Relaxed point defects in Nb3Ge (Pm-3n)

Each is one defect in a periodic cell, named by the atoms that it adds and removes. Nearby atoms may have rearranged, and its site needn't be the most stable one. Unless it was free, the lattice is the bulk crystal's, which may come from another functional.

One interstitial O atom (Ge4Nb12O), relaxed in r2SCAN with the lattice free:
17
Lattice="-5.1692 -5.1702 0.0008 -0.0089 5.1804 -5.1948 5.2501 -0.079 -5.2663" pbc="T T T"
Ge 2.643 2.678 -7.864
Nb 1.412 -0.103 -7.77
Nb -1.231 -0.01 -7.802
Nb 0.137 -2.651 -6.489
O 3.038 0.249 -6.489
Nb 0.087 2.556 -6.454
Nb 2.689 -1.38 -5.207
Nb -2.467 -1.336 -5.206
Ge 0.053 -0.067 -5.23
Nb -2.48 1.238 -5.103
Ge -4.962 -0.06 -5.039
Nb 2.494 1.301 -4.928
Nb 0.117 -2.717 -3.895
Nb -0.009 2.575 -3.817
Nb -1.159 -0.213 -2.783
Ge -2.527 -2.656 -2.482
Nb 1.375 -0.008 -2.506
